Relaxed structures: R-3m B6O(01-12) on R-3c Ga2O3(01-12)

1 cell of B6O(01-12) on 1 of Ga2O3(01-12), with [01-1-1] along [2-1-10]; the film is strained by −1.0% and −2.8% in the plane and +1.0% along its normal. The learned potential PET-MAD placed the film on the substrate, for up to three pairs of terminations. DFT then relaxed up to 6 Å on each side of the interface, with the rest of the substrate held and the rest of the film rigid, and the same atoms of each slab alone.

The interface (60 B, 20 Ga and 40 O atoms), relaxed in r2SCAN+rVV10:
120
Lattice="4.9855 0 0 0 5.3197 0 0 0 50.4" pbc="T T F"
O 1.763 0.865 7.217
O 0.734 3.525 7.218
Ga 2.32 2.64 7.643
Ga 0.178 5.299 7.642
O 4.029 1.434 8.207
O 3.454 4.095 8.206
Ga 2.539 0.275 9.018
Ga 4.943 2.933 9.018
O 1.713 2.186 9.45
O 0.785 4.846 9.449
O 3.261 0.429 10.803
O 4.22 3.087 10.803
Ga 2.491 2.326 11.175
Ga 0.003 4.985 11.173
O 0.98 1.133 11.931
O 1.513 3.793 11.931
Ga 0 2.605 12.696
Ga 2.493 5.265 12.696
O 3.249 1.842 13.033
O 4.229 4.502 13.033
O 1.736 0.101 14.461
O 0.756 2.76 14.461
Ga 2.493 1.997 14.798
Ga 0 4.657 14.798
O 4.005 0.809 15.562
O 3.473 3.469 15.562
Ga 0 2.281 16.327
Ga 2.493 4.941 16.327
O 1.736 1.518 16.664
O 0.756 4.178 16.664
O 4.229 2.437 18.092
O 3.249 5.097 18.092
Ga 2.493 1.674 18.429
Ga 0 4.333 18.429
O 0.989 0.481 19.216
O 1.516 3.139 19.22
Ga 0.03 1.949 19.998
Ga 2.475 4.625 19.983
O 4.22 3.855 20.244
O 3.272 1.186 20.3
O 0.806 2.151 21.8
O 1.688 4.807 21.777
Ga 2.546 1.422 22.048
Ga 4.951 4.033 21.966
O 3.539 2.919 22.716
O 3.974 0.156 22.812
Ga 2.58 4.319 23.615
Ga 4.915 1.603 23.907
O 1.543 0.486 24.259
O 1.35 3.165 24.408
B 3.567 1.781 25.403
B 2.05 0.936 25.564
B 2.002 2.64 25.593
O 3.996 4.436 25.743
B 3.516 0.329 26.349
B 3.519 3.222 26.352
B 1.089 1.763 26.813
B 4.433 1.775 26.878
B 2.007 0.352 27.267
B 2.012 3.18 27.282
O 1.369 4.427 27.738
B 3.527 0.87 28.072
B 3.529 2.665 28.077
B 2.044 1.764 28.308
B 0.723 4.427 29.078
B 4.217 3.539 29.33
B 4.216 5.312 29.326
O 1.371 1.766 29.634
B 0.748 0.511 30.11
B 0.752 3.024 30.11
B 1.684 4.427 30.582
B 3.322 4.426 30.551
B 4.257 0.508 31.021
B 4.257 3.025 31.025
O 3.633 1.767 31.489
B 0.785 3.537 31.814
B 0.789 5.315 31.817
B 4.287 4.427 32.061
B 2.973 1.767 32.816
B 1.488 0.878 33.062
B 1.486 2.654 33.06
O 3.626 4.427 33.387
B 3.003 0.364 33.853
B 3 3.171 33.853
B 0.589 1.766 34.294
B 3.936 1.767 34.325
B 1.524 0.365 34.768
B 1.523 3.168 34.764
O 0.9 4.426 35.232
B 3.037 0.877 35.556
B 3.041 2.656 35.559
B 1.553 1.768 35.803
B 0.239 4.427 36.559
B 3.739 3.538 36.805
B 3.738 5.314 36.803
O 0.892 1.767 37.13
B 0.267 0.511 37.596
B 0.27 3.024 37.596
B 2.84 4.426 38.037
B 1.202 4.427 38.068
B 3.775 0.508 38.507
B 3.775 3.025 38.511
O 3.138 1.767 38.963
B 0.309 0.002 39.302
B 0.307 3.534 39.301
B 3.806 4.428 39.529
B 2.479 1.768 40.297
B 0.997 0.892 40.543
B 0.998 2.644 40.541
O 3.128 4.428 40.836
B 2.507 0.341 41.314
B 2.504 3.197 41.31
B 0.082 1.77 41.772
B 3.458 1.771 41.802
B 0.944 0.292 42.255
B 0.945 3.245 42.255
O 0.301 4.429 42.611
B 2.445 0.96 42.919
B 2.444 2.581 42.915
B 1.077 1.771 43.187

The strained slab of R-3m B6O(01-12) alone (60 B and 10 O atoms), relaxed in r2SCAN+rVV10:
70
Lattice="4.9855 0 0 0 5.3197 0 0 0 32" pbc="T T F"
B 3.475 1.763 7.138
B 2.125 0.964 7.387
B 2.125 2.562 7.388
O 4.231 4.423 7.66
B 3.611 0.287 8.048
B 3.611 3.239 8.048
B 1.109 1.763 8.515
B 4.488 1.763 8.545
B 2.054 0.335 8.984
B 2.054 3.191 8.985
O 1.429 4.423 9.46
B 3.566 0.885 9.758
B 3.566 2.64 9.758
B 2.079 1.763 10.008
B 0.757 4.423 10.774
B 4.252 3.534 11.012
B 4.251 5.31 11.011
O 1.408 1.763 11.332
B 0.78 0.507 11.801
B 0.783 3.02 11.801
B 3.354 4.422 12.242
B 1.715 4.423 12.273
B 4.288 0.504 12.712
B 4.289 3.022 12.716
O 3.665 1.763 13.18
B 0.817 3.533 13.504
B 0.82 5.312 13.507
B 4.319 4.423 13.751
B 3.004 1.763 14.507
B 1.519 0.875 14.753
B 1.518 2.65 14.751
O 3.658 4.423 15.078
B 3.035 0.36 15.544
B 3.032 3.167 15.544
B 0.62 1.763 15.985
B 3.967 1.763 16.016
B 1.555 0.362 16.459
B 1.554 3.164 16.455
O 0.931 4.423 16.922
B 3.068 0.873 17.247
B 3.072 2.652 17.25
B 1.585 1.764 17.494
B 0.271 4.423 18.249
B 3.771 3.534 18.496
B 3.77 5.31 18.493
O 0.924 1.763 18.82
B 0.298 0.507 19.287
B 0.301 3.02 19.287
B 2.872 4.422 19.728
B 1.233 4.423 19.759
B 3.806 0.504 20.197
B 3.807 3.022 20.201
O 3.17 1.763 20.654
B 0.339 3.53 20.991
B 0.341 5.318 20.993
B 3.837 4.424 21.22
B 2.51 1.764 21.988
B 1.028 0.889 22.233
B 1.029 2.64 22.231
O 3.159 4.424 22.527
B 2.538 0.337 23.005
B 2.535 3.193 23.001
B 0.114 1.766 23.462
B 3.49 1.767 23.493
B 0.976 0.289 23.946
B 0.977 3.242 23.946
O 0.333 4.426 24.302
B 2.476 0.956 24.61
B 2.476 2.577 24.606
B 1.108 1.768 24.878
